Relaxed structures from a DFT study of PO adsorbed on Si-terminated PtSi(011) (axes b < a < c)

They can include metastable forms and reference structures, such as a clean host or a free molecule. Learned potentials proposed many of the starting structures, and made any amorphous part.

A slab (OPPt48Si48), relaxed in rev-vdW-DF2 with the first 48 atoms held:
98
Lattice="13.2958 0 0 -5.9615 11.8844 0 0 0 22.5" pbc="T T F"
Si 6.135 1.099 6
Si 12.101 1.52 6
Si 1.321 4.07 6
Si 7.286 4.491 6
Si -3.494 7.041 6
Si 2.472 7.462 6
Si 4.988 10.012 6
Si -2.342 10.433 6
Pt 3.877 0.831 6.859
Pt 8.06 2.352 6.859
Pt -0.938 3.802 6.859
Pt 3.245 5.323 6.859
Pt 7.544 6.773 6.859
Pt -1.569 8.294 6.859
Pt 2.729 9.744 6.859
Pt 6.912 11.265 6.859
Pt 10.164 0.376 7.21
Pt 1.167 1.826 7.21
Pt 5.35 3.347 7.21
Pt 9.648 4.797 7.21
Pt 0.535 6.318 7.21
Pt 4.834 7.768 7.21
Pt -4.279 9.289 7.21
Pt 0.019 10.739 7.21
Si 7.906 0.108 8.069
Si 10.422 2.658 8.069
Si 3.091 3.079 8.069
Si 5.607 5.629 8.069
Si -1.723 6.051 8.069
Si 0.793 8.601 8.069
Si 6.758 9.022 8.069
Si -4.021 11.572 8.069
Si 4.608 0.151 9.099
Si 7.124 2.701 9.099
Si -0.206 3.122 9.099
Si 2.31 5.672 9.099
Si 8.275 6.093 9.099
Si -2.505 8.643 9.099
Si 3.461 9.065 9.099
Si 5.977 11.615 9.099
Pt 0.567 0.984 9.958
Pt 4.866 2.433 9.958
Pt 9.049 3.955 9.958
Pt 0.051 5.405 9.958
Pt 4.234 6.926 9.958
Pt 8.533 8.376 9.958
Pt -0.58 9.897 9.958
Pt 3.719 11.347 9.958
Pt 6.927 0.471 10.298
Pt 11.17 1.957 10.29
Pt 2.139 3.45 10.27
Pt 6.36 4.94 10.268
Pt -2.67 6.417 10.27
Pt 1.54 7.898 10.268
Pt 5.812 9.382 10.256
Pt -3.269 10.877 10.256
Si 1.726 10.21 11.029
Si 2.833 1.302 11.107
Si 8.941 1.645 11.121
Si -1.967 4.272 11.125
Si 4.13 4.609 11.125
Si 6.527 7.239 11.116
Si -0.689 7.582 11.14
Si 7.799 10.552 11.125
Si -0.462 1.224 12.306
Si 5.525 1.698 12.264
Si 8.078 4.23 12.291
Si 0.704 4.613 12.292
Si 3.252 7.13 12.261
Si 9.229 7.609 12.295
Si -1.586 10.151 12.288
Si 4.42 10.537 12.268
Pt 1.528 2.441 13.041
Pt 5.741 3.972 13.049
Pt 5.236 8.352 13.025
Pt 0.375 11.438 13.034
Pt 10.058 5.448 13.053
Pt 0.911 6.891 13.101
Pt 2.446 9.307 13.064
Pt -3.897 9.904 13.065
Pt 3.556 0.451 13.182
Pt 10.497 0.919 13.166
Pt 7.864 1.96 13.198
Pt -1.261 3.378 13.206
Pt 3.023 4.875 13.211
Pt 7.268 6.377 13.202
Pt 6.701 10.817 13.215
Pt -1.737 7.898 13.264
Si 2.604 11.569 14.079
Si 1.29 0.194 14.169
Si 3.811 2.731 14.165
Si 9.771 3.177 14.183
Si -0.999 5.671 14.173
Si 4.978 6.116 14.161
Si 7.493 8.658 14.171
Si 0.274 9.068 14.175
P 0.334 11.024 15.454
O 2.005 11.268 15.645

A slab (OPPt48Si48), relaxed in rev-vdW-DF2 with the first 48 atoms held:
98
Lattice="13.2958 0 0 -5.9615 11.8844 0 0 0 22.5" pbc="T T F"
Si 6.135 1.099 6
Si 12.101 1.52 6
Si 1.321 4.07 6
Si 7.286 4.491 6
Si -3.494 7.041 6
Si 2.472 7.462 6
Si 4.988 10.012 6
Si -2.342 10.433 6
Pt 3.877 0.831 6.859
Pt 8.06 2.352 6.859
Pt -0.938 3.802 6.859
Pt 3.245 5.323 6.859
Pt 7.544 6.773 6.859
Pt -1.569 8.294 6.859
Pt 2.729 9.744 6.859
Pt 6.912 11.265 6.859
Pt 10.164 0.376 7.21
Pt 1.167 1.826 7.21
Pt 5.35 3.347 7.21
Pt 9.648 4.797 7.21
Pt 0.535 6.318 7.21
Pt 4.834 7.768 7.21
Pt -4.279 9.289 7.21
Pt 0.019 10.739 7.21
Si 7.906 0.108 8.069
Si 10.422 2.658 8.069
Si 3.091 3.079 8.069
Si 5.607 5.629 8.069
Si -1.723 6.051 8.069
Si 0.793 8.601 8.069
Si 6.758 9.022 8.069
Si -4.021 11.572 8.069
Si 4.608 0.151 9.099
Si 7.124 2.701 9.099
Si -0.206 3.122 9.099
Si 2.31 5.672 9.099
Si 8.275 6.093 9.099
Si -2.505 8.643 9.099
Si 3.461 9.065 9.099
Si 5.977 11.615 9.099
Pt 0.567 0.984 9.958
Pt 4.866 2.433 9.958
Pt 9.049 3.955 9.958
Pt 0.051 5.405 9.958
Pt 4.234 6.926 9.958
Pt 8.533 8.376 9.958
Pt -0.58 9.897 9.958
Pt 3.719 11.347 9.958
Pt 6.951 0.47 10.261
Pt 11.164 1.966 10.264
Pt 2.139 3.44 10.258
Pt 6.358 4.933 10.258
Pt -2.681 6.429 10.262
Pt 1.542 7.901 10.281
Pt 5.805 9.387 10.265
Pt -3.267 10.882 10.268
Si -1.939 4.271 11.05
Si 2.853 1.299 11.119
Si 8.921 1.645 11.146
Si 4.125 4.611 11.124
Si 6.502 7.241 11.116
Si -0.689 7.593 11.128
Si 1.694 10.211 11.129
Si 7.8 10.547 11.119
Si -0.432 1.178 12.257
Si 5.553 1.656 12.302
Si 8.023 4.199 12.284
Si 0.713 4.588 12.287
Si 3.193 7.16 12.298
Si 9.186 7.606 12.273
Si -1.566 10.153 12.288
Si 4.357 10.535 12.295
Pt 10.011 5.407 12.948
Pt 10.5 0.947 13.025
Pt 1.552 2.404 13.024
Pt 5.191 8.362 13.04
Pt 0.408 11.37 13.049
Pt -1.239 3.328 13.138
Pt 5.714 3.96 13.057
Pt 0.848 6.871 13.118
Pt -3.9 9.896 13.05
Pt 3.584 0.426 13.201
Pt 3.01 4.87 13.207
Pt 7.232 6.382 13.196
Pt -1.794 7.882 13.216
Pt 2.393 9.311 13.212
Pt 6.674 10.797 13.192
Pt 7.861 1.946 13.286
Si -1.119 5.678 14.078
Si 1.289 0.154 14.152
Si 3.806 2.715 14.164
Si 9.787 3.27 14.2
Si 4.947 6.123 14.16
Si 7.477 8.664 14.172
Si 0.13 9.114 14.19
Si 2.669 11.624 14.155
P -1.626 3.411 15.597
O -1.21 5.055 15.643

A slab (OPPt48Si48), relaxed in rev-vdW-DF2 with the first 48 atoms held:
98
Lattice="13.2958 0 0 -5.9615 11.8844 0 0 0 22.5" pbc="T T F"
Si 6.135 1.099 6
Si 12.101 1.52 6
Si 1.321 4.07 6
Si 7.286 4.491 6
Si -3.494 7.041 6
Si 2.472 7.462 6
Si 4.988 10.012 6
Si -2.342 10.433 6
Pt 3.877 0.831 6.859
Pt 8.06 2.352 6.859
Pt -0.938 3.802 6.859
Pt 3.245 5.323 6.859
Pt 7.544 6.773 6.859
Pt -1.569 8.294 6.859
Pt 2.729 9.744 6.859
Pt 6.912 11.265 6.859
Pt 10.164 0.376 7.21
Pt 1.167 1.826 7.21
Pt 5.35 3.347 7.21
Pt 9.648 4.797 7.21
Pt 0.535 6.318 7.21
Pt 4.834 7.768 7.21
Pt -4.279 9.289 7.21
Pt 0.019 10.739 7.21
Si 7.906 0.108 8.069
Si 10.422 2.658 8.069
Si 3.091 3.079 8.069
Si 5.607 5.629 8.069
Si -1.723 6.051 8.069
Si 0.793 8.601 8.069
Si 6.758 9.022 8.069
Si -4.021 11.572 8.069
Si 4.608 0.151 9.099
Si 7.124 2.701 9.099
Si -0.206 3.122 9.099
Si 2.31 5.672 9.099
Si 8.275 6.093 9.099
Si -2.505 8.643 9.099
Si 3.461 9.065 9.099
Si 5.977 11.615 9.099
Pt 0.567 0.984 9.958
Pt 4.866 2.433 9.958
Pt 9.049 3.955 9.958
Pt 0.051 5.405 9.958
Pt 4.234 6.926 9.958
Pt 8.533 8.376 9.958
Pt -0.58 9.897 9.958
Pt 3.719 11.347 9.958
Pt -3.254 10.889 10.246
Pt 6.95 0.471 10.267
Pt 11.172 1.972 10.258
Pt 2.134 3.436 10.286
Pt 6.36 4.939 10.263
Pt -2.683 6.407 10.258
Pt 1.547 7.911 10.264
Pt 5.806 9.372 10.259
Si 2.845 1.3 11.136
Si 8.935 1.647 11.115
Si -1.968 4.27 11.125
Si 4.129 4.608 11.129
Si 6.52 7.225 11.14
Si -0.682 7.571 11.114
Si 1.692 10.213 11.121
Si 7.778 10.59 11.071
Si -0.441 1.211 12.285
Si 5.531 1.661 12.288
Si 8.048 4.219 12.301
Si 0.729 4.576 12.3
Si 3.23 7.132 12.294
Si 9.233 7.565 12.284
Si -1.564 10.135 12.269
Si 4.343 10.537 12.273
Pt -3.903 9.901 12.92
Pt 10.502 0.987 13.005
Pt 5.742 3.976 13.046
Pt 0.912 6.901 13.038
Pt 0.391 11.348 13.049
Pt 1.513 2.357 13.142
Pt 10.033 5.394 13.064
Pt 5.2 8.324 13.065
Pt 3.602 0.441 13.22
Pt 7.822 1.91 13.198
Pt -1.236 3.387 13.205
Pt 3.01 4.825 13.213
Pt -1.77 7.834 13.196
Pt 2.422 9.32 13.196
Pt 6.597 10.811 13.161
Pt 7.274 6.429 13.286
Si 7.529 8.758 14.099
Si 1.356 0.055 14.182
Si 3.846 2.716 14.187
Si 9.774 3.129 14.161
Si -0.981 5.676 14.168
Si 4.951 6.096 14.156
Si 0.155 9.08 14.162
Si 2.652 11.626 14.15
P 7.083 10.956 15.593
O 7.645 9.348 15.686

A slab (OPPt48Si48), relaxed in rev-vdW-DF2 with the first 48 atoms held:
98
Lattice="13.2958 0 0 -5.9615 11.8844 0 0 0 22.5" pbc="T T F"
Si 6.135 1.099 6
Si 12.101 1.52 6
Si 1.321 4.07 6
Si 7.286 4.491 6
Si -3.494 7.041 6
Si 2.472 7.462 6
Si 4.988 10.012 6
Si -2.342 10.433 6
Pt 3.877 0.831 6.859
Pt 8.06 2.352 6.859
Pt -0.938 3.802 6.859
Pt 3.245 5.323 6.859
Pt 7.544 6.773 6.859
Pt -1.569 8.294 6.859
Pt 2.729 9.744 6.859
Pt 6.912 11.265 6.859
Pt 10.164 0.376 7.21
Pt 1.167 1.826 7.21
Pt 5.35 3.347 7.21
Pt 9.648 4.797 7.21
Pt 0.535 6.318 7.21
Pt 4.834 7.768 7.21
Pt -4.279 9.289 7.21
Pt 0.019 10.739 7.21
Si 7.906 0.108 8.069
Si 10.422 2.658 8.069
Si 3.091 3.079 8.069
Si 5.607 5.629 8.069
Si -1.723 6.051 8.069
Si 0.793 8.601 8.069
Si 6.758 9.022 8.069
Si -4.021 11.572 8.069
Si 4.608 0.151 9.099
Si 7.124 2.701 9.099
Si -0.206 3.122 9.099
Si 2.31 5.672 9.099
Si 8.275 6.093 9.099
Si -2.505 8.643 9.099
Si 3.461 9.065 9.099
Si 5.977 11.615 9.099
Pt 0.567 0.984 9.958
Pt 4.866 2.433 9.958
Pt 9.049 3.955 9.958
Pt 0.051 5.405 9.958
Pt 4.234 6.926 9.958
Pt 8.533 8.376 9.958
Pt -0.58 9.897 9.958
Pt 3.719 11.347 9.958
Pt 6.928 0.47 10.286
Pt 11.168 1.961 10.286
Pt 2.138 3.448 10.268
Pt 6.36 4.938 10.267
Pt -2.674 6.414 10.265
Pt 1.542 7.906 10.272
Pt 5.812 9.382 10.258
Pt -3.268 10.876 10.252
Si 1.737 10.22 11.047
Si 2.831 1.3 11.113
Si 8.941 1.635 11.127
Si -1.966 4.273 11.128
Si 4.128 4.61 11.123
Si 6.522 7.239 11.116
Si -0.693 7.579 11.121
Si 7.801 10.552 11.123
Si 5.524 1.691 12.249
Si -0.453 1.224 12.307
Si 8.072 4.219 12.296
Si 0.707 4.615 12.294
Si 3.251 7.13 12.268
Si 9.225 7.605 12.296
Si -1.581 10.16 12.303
Si 4.407 10.553 12.276
Pt 1.533 2.436 13.042
Pt 5.738 3.969 13.046
Pt 5.233 8.354 13.029
Pt 0.4 11.431 13.034
Pt 10.52 0.942 13.131
Pt 10.049 5.435 13.052
Pt 0.912 6.895 13.098
Pt 2.467 9.31 13.087
Pt -3.893 9.904 13.057
Pt 3.563 0.453 13.191
Pt 7.856 1.949 13.196
Pt -1.249 3.388 13.209
Pt 3.026 4.873 13.212
Pt 7.266 6.376 13.201
Pt -1.74 7.875 13.244
Pt 6.699 10.812 13.205
Si 0.258 9.088 14.071
Si 1.294 0.182 14.173
Si 3.823 2.729 14.161
Si 9.774 3.157 14.169
Si -0.996 5.672 14.182
Si 4.976 6.118 14.162
Si 7.493 8.661 14.165
Si 2.66 11.54 14.202
P 0.657 11.416 15.472
O 0.267 9.782 15.615
